Relaxed surfaces of MgCdSn2As4 (I-4)

Miller indices refer to the conventional cell with roughly a = 6.2 Å, c = 12.1 Å. A slab's termination, or an adsorbate's site, needn't be the most stable one. Unless it was free, the lattice is the bulk crystal's, which may come from another functional.

A (110) slab (20 As, 5 Cd, 5 Mg and 10 Sn atoms), relaxed in r2SCAN+rVV10 with the first 16 atoms held:
40
Lattice="7.3498 0 0 -2.2978 6.9814 0 0 0 33.7962" pbc="T T F"
Sn 3.675 0 13.675
As 6.145 0.844 13.671
Cd -1.149 3.491 13.675
As 1.348 4.371 13.68
Sn 0 0 15.83
As 2.457 0.887 15.808
Mg 2.526 3.491 15.83
As 4.978 4.37 15.852
Cd 3.675 0 17.984
As 6.171 0.88 17.989
Sn -1.149 3.491 17.984
As 1.322 4.335 17.98
Mg 0 0 20.139
Sn 2.526 3.491 20.139
As 4.983 4.377 20.116
As 2.452 0.88 20.161
As 2.612 0.737 6.783
As 5.208 4.277 7.078
Mg 2.842 3.187 7.618
Sn -1.842 6.798 7.664
Cd 3.548 0.031 9.202
Sn -1.118 3.443 9.333
As 6.11 0.821 9.354
As 1.34 4.346 9.38
As 2.47 0.88 11.514
Sn 2.547 3.498 11.537
As 5.018 4.357 11.481
Mg 5.053 6.969 11.534
Sn 3.691 0.003 22.274
As 6.169 0.825 22.293
Cd -1.127 3.471 22.268
As 1.378 4.366 22.335
As 2.469 0.901 24.402
As 4.925 4.337 24.459
Sn -2.274 6.955 24.467
Mg 2.44 3.507 24.609
Sn -0.738 3.303 26.11
Cd 1.689 6.62 26.123
As 6.328 0.785 26.724
As 1.443 4.17 26.975
